Relaxed structures: P63/mcm Ti5Si3(10-10) on F-43m SiC(110)

1 cell of Ti5Si3(10-10) on 3 of SiC(110), with [0001] along [1-1-2]; the film is strained by +4.4% and +1.3% in the plane and −1.3% along its normal. The learned potential PET-MAD placed the film on the substrate, for up to three pairs of terminations. DFT then relaxed up to 6 Å on each side of the interface, with the rest of the substrate held and the rest of the film rigid, and the same atoms of each slab alone.

The interface (36 C, 48 Si and 20 Ti atoms), relaxed in r2SCAN+rVV10:
104
Lattice="3.0762 4.3503 0 -6.1523 4.3503 0 0 0 43.2" pbc="T T F"
C -0.002 1.129 6.888
C -3.079 5.479 6.888
C -0.002 5.479 6.888
Si -1.542 1.952 7.125
Si -4.618 6.303 7.125
Si -1.542 6.303 7.125
Si -0.001 0.003 8.357
C -4.616 3.291 8.395
C -1.54 3.291 8.395
C 1.536 3.291 8.395
Si -3.077 4.353 8.357
Si -0.001 4.353 8.357
C -0.002 1.084 9.939
C -3.078 5.435 9.939
C -0.002 5.435 9.939
Si -1.539 2.173 9.965
Si 1.537 2.173 9.965
Si -1.539 6.523 9.965
Si -0.001 0.002 11.48
C -4.616 3.267 11.483
C -1.54 3.267 11.483
C 1.536 3.267 11.483
Si -3.077 4.353 11.48
Si -0.001 4.353 11.48
C 0 1.088 13.018
Si -1.538 2.175 13.018
Si 1.538 2.175 13.018
C -3.076 5.438 13.018
C 0 5.438 13.018
Si -1.538 6.525 13.018
Si 0 0 14.556
C -4.614 3.263 14.556
C -1.538 3.263 14.556
C 1.538 3.263 14.556
Si -3.076 4.35 14.556
Si 0 4.35 14.556
C 0 1.088 16.094
Si -1.538 2.175 16.094
Si 1.538 2.175 16.094
C -3.076 5.438 16.094
C 0 5.438 16.094
Si -1.538 6.525 16.094
Si 0 0 17.632
C -4.614 3.263 17.632
C -1.538 3.263 17.632
C 1.538 3.263 17.632
Si -3.076 4.35 17.632
Si 0 4.35 17.632
C 0.001 1.088 19.176
Si -1.538 2.174 19.174
Si 1.538 2.179 19.183
C -3.076 5.442 19.155
C 0 5.436 19.174
Si -1.537 6.524 19.163
C -4.61 3.261 20.695
C -1.54 3.259 20.716
C 1.538 3.271 20.739
Si -3.079 4.345 20.672
Si -0.002 4.346 20.712
Si -6.145 4.352 20.715
C -3.086 5.479 22.169
Si -1.528 6.53 22.238
C 0.008 1.095 22.257
Si -1.532 2.17 22.275
Si 1.529 2.207 22.309
C 0.006 5.438 22.25
Si -3.076 4.389 23.656
C -1.535 3.242 23.804
Si -6.112 4.393 23.829
Si -0.032 4.383 23.804
C -1.542 7.562 23.779
C 1.541 3.217 23.955
Ti -3.058 6.366 25.333
Ti -3.08 2.772 25.441
Ti -0.074 2.32 25.607
Ti 1.558 4.443 25.889
Si -1.083 4.769 26.248
Si -4.997 4.487 26.308
Si -1.937 2.091 27.593
Si -4.269 6.816 27.569
Ti -1.563 6.739 27.892
Ti -3.026 4.504 27.972
Ti 0.014 3.967 28.494
Ti -0.039 0.701 28.561
Ti -2.322 2.391 30.075
Si -4.513 3.897 30.083
Si -1.586 5.164 30.078
Ti -3.792 6.658 30.069
Ti 0.015 0.736 31.674
Ti 0.034 3.968 31.677
Ti -3.051 4.527 32.205
Ti -1.513 6.702 32.205
Si -1.959 2.122 32.569
Si -4.142 6.934 32.57
Si -5.027 4.293 33.951
Si -1.078 4.761 33.951
Ti 0.025 2.352 34.301
Ti 1.561 4.529 34.302
Ti -3.056 2.893 34.827
Ti -3.049 6.158 34.829
Si -1.481 1.788 36.41
Si 1.532 2.927 36.411
Ti -0.556 4.397 36.357
Ti -5.545 4.668 36.356

The strained slab of P63/mcm Ti5Si3(10-10) alone (12 Si and 20 Ti atoms), relaxed in r2SCAN+rVV10:
32
Lattice="3.0762 4.3503 0 -6.1523 4.3503 0 0 0 24" pbc="T T F"
Ti -2.958 2.814 6.581
Ti -3.147 6.211 6.582
Si -5.043 4.289 6.904
Si -1.062 4.737 6.909
Ti 0.024 2.337 7.033
Ti 1.562 4.512 7.033
Si -1.92 2.081 8.738
Si -4.185 6.944 8.739
Ti -3.052 4.513 8.902
Ti -1.514 6.688 8.902
Ti 0.068 0.674 9.468
Ti -0.02 4 9.47
Ti -2.35 2.384 11.149
Si -4.5 3.905 11.101
Si -1.606 5.12 11.101
Ti -3.756 6.642 11.15
Ti 0.013 0.722 12.711
Ti 0.033 3.954 12.714
Ti -3.053 4.513 13.241
Ti -1.514 6.688 13.242
Si -1.961 2.109 13.606
Si -4.144 6.92 13.607
Si -5.029 4.279 14.988
Si -1.08 4.747 14.988
Ti 0.023 2.338 15.338
Ti 1.56 4.515 15.339
Ti -3.057 2.879 15.864
Ti -3.051 6.144 15.866
Si -1.483 1.774 17.448
Si 1.53 2.913 17.448
Ti -0.558 4.383 17.394
Ti -5.546 4.654 17.393

The interface (36 C, 48 Si and 20 Ti atoms), relaxed in r2SCAN+rVV10:
104
Lattice="3.0762 4.3503 0 -6.1523 4.3503 0 0 0 43.2" pbc="T T F"
C -0.002 1.129 6.774
C -3.079 5.479 6.774
C -0.002 5.479 6.774
Si -1.542 1.952 7.012
Si -4.618 6.303 7.012
Si -1.542 6.303 7.012
Si -0.001 0.003 8.243
Si -3.077 4.353 8.243
Si -0.001 4.353 8.243
C -4.616 3.291 8.281
C -1.54 3.291 8.281
C 1.536 3.291 8.281
C -0.002 1.084 9.825
C -3.078 5.435 9.825
C -0.002 5.435 9.825
Si -1.539 2.173 9.852
Si 1.537 2.173 9.852
Si -1.539 6.523 9.852
Si -0.001 0.002 11.366
C -4.616 3.267 11.37
C -1.54 3.267 11.37
C 1.536 3.267 11.37
Si -3.077 4.353 11.366
Si -0.001 4.353 11.366
C 0 1.088 12.905
Si -1.538 2.175 12.905
Si 1.538 2.175 12.905
C -3.076 5.438 12.905
C 0 5.438 12.905
Si -1.538 6.525 12.905
Si 0 0 14.443
C -4.614 3.263 14.443
C -1.538 3.263 14.443
C 1.538 3.263 14.443
Si -3.076 4.35 14.443
Si 0 4.35 14.443
C 0 1.088 15.981
Si -1.538 2.175 15.981
Si 1.538 2.175 15.981
C -3.076 5.438 15.981
C 0 5.438 15.981
Si -1.538 6.525 15.981
Si 0 0 17.519
C -4.614 3.263 17.519
C -1.538 3.263 17.519
C 1.538 3.263 17.519
Si -3.076 4.35 17.519
Si 0 4.35 17.519
C 0.003 1.091 19.051
Si -1.537 2.176 19.061
Si 1.54 2.18 19.059
C -3.077 5.437 19.059
C 0 5.439 19.057
Si -1.538 6.525 19.064
Si 0.002 0.008 20.587
C -4.617 3.265 20.614
C -1.538 3.262 20.605
C 1.545 3.271 20.593
Si -3.074 4.348 20.597
Si 0 4.35 20.595
C 0.016 1.12 22.104
Si 1.55 2.199 22.15
C -3.077 5.435 22.136
C -0.012 5.458 22.127
Si -1.542 2.176 22.15
Si -1.543 6.528 22.158
Si -0.017 0.033 23.62
C 1.561 3.309 23.613
Si 0.017 4.323 23.642
C -1.564 3.193 23.716
Si -3.077 4.352 23.677
C -1.572 7.588 23.761
Si -2.558 6.466 25.173
Si -0.418 1.728 25.293
Ti 0.029 6.447 25.353
Ti 1.512 3.661 25.75
Ti -1.473 4.202 25.672
Ti -4.547 4.591 25.843
Si -3.027 3.489 27.614
Si 0.068 4.951 27.615
Ti -2.259 6.352 27.63
Ti -0.698 2.147 27.651
Ti 1.637 3.684 29.217
Ti -4.56 4.748 29.232
Ti -1.463 4.21 29.656
Ti 0.073 6.388 29.781
Si -0.37 1.807 30.119
Si -2.556 6.617 30.12
Si -3.446 3.985 31.483
Si 0.52 4.441 31.485
Ti -4.54 6.39 31.857
Ti -3.001 8.564 31.86
Ti -1.483 2.592 32.383
Ti -1.446 5.827 32.384
Si 0.142 1.455 33.967
Ti -3.79 4.224 33.95
Ti 0.864 4.206 33.952
Si -3.065 6.978 33.967
Ti -1.454 2.586 35.6
Ti -1.46 5.854 35.599
Ti -4.54 6.394 36.031
Ti -3.001 8.569 36.024
Si -3.472 4.017 36.461
Si 0.555 4.429 36.463

The strained slab of P63/mcm Ti5Si3(10-10) alone (12 Si and 20 Ti atoms), relaxed in r2SCAN+rVV10:
32
Lattice="3.0762 4.3503 0 -6.1523 4.3503 0 0 0 25.6" pbc="T T F"
Si -0.332 1.75 7.138
Si -2.485 6.536 7.138
Ti -1.411 4.142 7.522
Ti 0.13 6.316 7.525
Ti 1.678 3.592 8.001
Ti -4.495 4.694 8.001
Ti -0.701 2.004 9.642
Si -2.886 3.556 9.607
Si 0.066 4.726 9.607
Ti -2.12 6.275 9.642
Ti 1.681 3.584 11.218
Ti -4.503 4.696 11.217
Ti -1.41 4.14 11.73
Ti 0.128 6.316 11.728
Si -0.318 1.735 12.117
Si -2.504 6.545 12.118
Si -3.393 3.913 13.482
Si 0.572 4.369 13.483
Ti -4.487 6.317 13.856
Ti -2.948 8.491 13.858
Ti -1.431 2.52 14.382
Ti -1.393 5.755 14.382
Ti -3.737 4.152 15.949
Si 0.194 1.382 15.966
Ti 0.916 4.133 15.951
Si -3.013 6.905 15.965
Ti -1.401 2.513 17.599
Ti -1.407 5.782 17.597
Ti -4.487 6.322 18.03
Ti -2.948 8.496 18.023
Si -3.419 3.944 18.459
Si 0.608 4.356 18.461

The interface (36 C, 48 Si and 20 Ti atoms), relaxed in r2SCAN+rVV10:
104
Lattice="3.0762 4.3503 0 -6.1523 4.3503 0 0 0 43.2" pbc="T T F"
C -0.002 1.129 6.859
C -3.079 5.479 6.859
C -0.002 5.479 6.859
Si -1.542 1.952 7.096
Si -4.618 6.303 7.096
Si -1.542 6.303 7.096
Si -0.001 0.003 8.328
Si -3.077 4.353 8.328
Si -0.001 4.353 8.328
C -4.616 3.291 8.366
C -1.54 3.291 8.366
C 1.536 3.291 8.366
C -0.002 1.084 9.91
Si -1.539 2.173 9.936
Si 1.537 2.173 9.936
C -3.078 5.435 9.91
C -0.002 5.435 9.91
Si -1.539 6.523 9.936
Si -0.001 0.002 11.451
C -4.616 3.267 11.455
C -1.54 3.267 11.455
C 1.536 3.267 11.455
Si -3.077 4.353 11.451
Si -0.001 4.353 11.451
C 0 1.088 12.989
Si -1.538 2.175 12.989
Si 1.538 2.175 12.989
C -3.076 5.438 12.989
C 0 5.438 12.989
Si -1.538 6.525 12.989
Si 0 0 14.528
C -4.614 3.263 14.528
C -1.538 3.263 14.528
C 1.538 3.263 14.528
Si -3.076 4.35 14.528
Si 0 4.35 14.528
C 0 1.088 16.066
Si -1.538 2.175 16.066
Si 1.538 2.175 16.066
C -3.076 5.438 16.066
C 0 5.438 16.066
Si -1.538 6.525 16.066
Si 0 0 17.604
C -4.614 3.263 17.604
C -1.538 3.263 17.604
C 1.538 3.263 17.604
Si -3.076 4.35 17.604
Si 0 4.35 17.604
Si -1.535 2.167 19.141
C -3.069 5.445 19.126
Si -4.611 6.526 19.143
Si -1.531 6.529 19.142
C 0.006 1.083 19.152
C 0 5.432 19.151
Si -3.057 4.355 20.646
C -1.54 3.245 20.677
C -4.591 3.272 20.683
C 1.544 3.262 20.685
Si -6.144 4.347 20.703
Si -0.002 4.331 20.69
C -3.038 5.484 22.144
C 0.001 1.105 22.243
Si -1.551 2.14 22.217
Si -4.6 6.525 22.227
Si -1.502 6.537 22.222
C -0.001 5.397 22.256
Si -3.001 4.384 23.62
C -1.573 3.19 23.744
C -4.576 3.386 23.677
Si -0.033 0.056 23.846
C 1.585 3.206 23.789
Si 0.005 4.206 23.789
Ti -3.971 6.326 25.428
Ti -2.237 2.074 25.478
Si -1.618 5.072 25.538
Si -4.617 3.372 25.557
Ti -0.036 0.449 26.944
Ti -0.032 3.724 27.084
Ti -3.102 4.202 27.487
Ti -1.547 6.376 27.635
Si -4.224 6.617 27.943
Si -1.964 1.83 27.953
Si -5.088 4.017 29.294
Si -1.169 4.414 29.335
Ti -0.027 2.048 29.71
Ti 1.491 4.222 29.683
Ti -3.128 2.585 30.225
Ti -3.112 5.852 30.232
Si -1.476 1.44 31.812
Si 1.406 2.663 31.813
Ti -0.788 4.197 31.812
Ti -5.439 4.254 31.814
Ti -3.103 2.586 33.397
Ti -3.12 5.868 33.4
Ti -0.036 2.052 33.986
Ti 1.502 4.226 33.987
Si -5.063 3.979 34.244
Si -1.159 4.478 34.244
Si -2.007 1.816 35.831
Si -4.217 6.643 35.835
Ti -3.112 4.228 35.963
Ti -1.573 6.401 35.964
Ti 0.039 0.37 36.398
Ti -0.111 3.734 36.399

The strained slab of P63/mcm Ti5Si3(10-10) alone (12 Si and 20 Ti atoms), relaxed in r2SCAN+rVV10:
32
Lattice="3.0762 4.3503 0 -6.1523 4.3503 0 0 0 24" pbc="T T F"
Si -4.54 3.595 6.495
Si -1.601 4.782 6.495
Ti -2.449 2.119 6.572
Ti -3.692 6.258 6.572
Ti 0.018 0.372 8.101
Ti -0.008 3.652 8.101
Ti -3.07 4.188 8.618
Ti -1.533 6.363 8.62
Si -1.96 1.771 8.984
Si -4.181 6.604 8.984
Si -5.043 3.953 10.373
Si -1.097 4.424 10.373
Ti 0.006 2.013 10.738
Ti 1.544 4.188 10.738
Ti -3.08 2.562 11.282
Ti -3.061 5.813 11.282
Si -1.435 1.401 12.862
Si 1.447 2.624 12.863
Ti -5.398 4.215 12.863
Ti -0.747 4.159 12.862
Ti -3.062 2.548 14.447
Ti -3.08 5.83 14.45
Ti 0.004 2.014 15.036
Ti 1.543 4.188 15.037
Si -5.022 3.94 15.294
Si -1.118 4.439 15.294
Si -1.967 1.777 16.881
Si -4.176 6.604 16.885
Ti -3.071 4.189 17.013
Ti -1.532 6.363 17.013
Ti 0.08 0.331 17.448
Ti -0.07 3.695 17.449
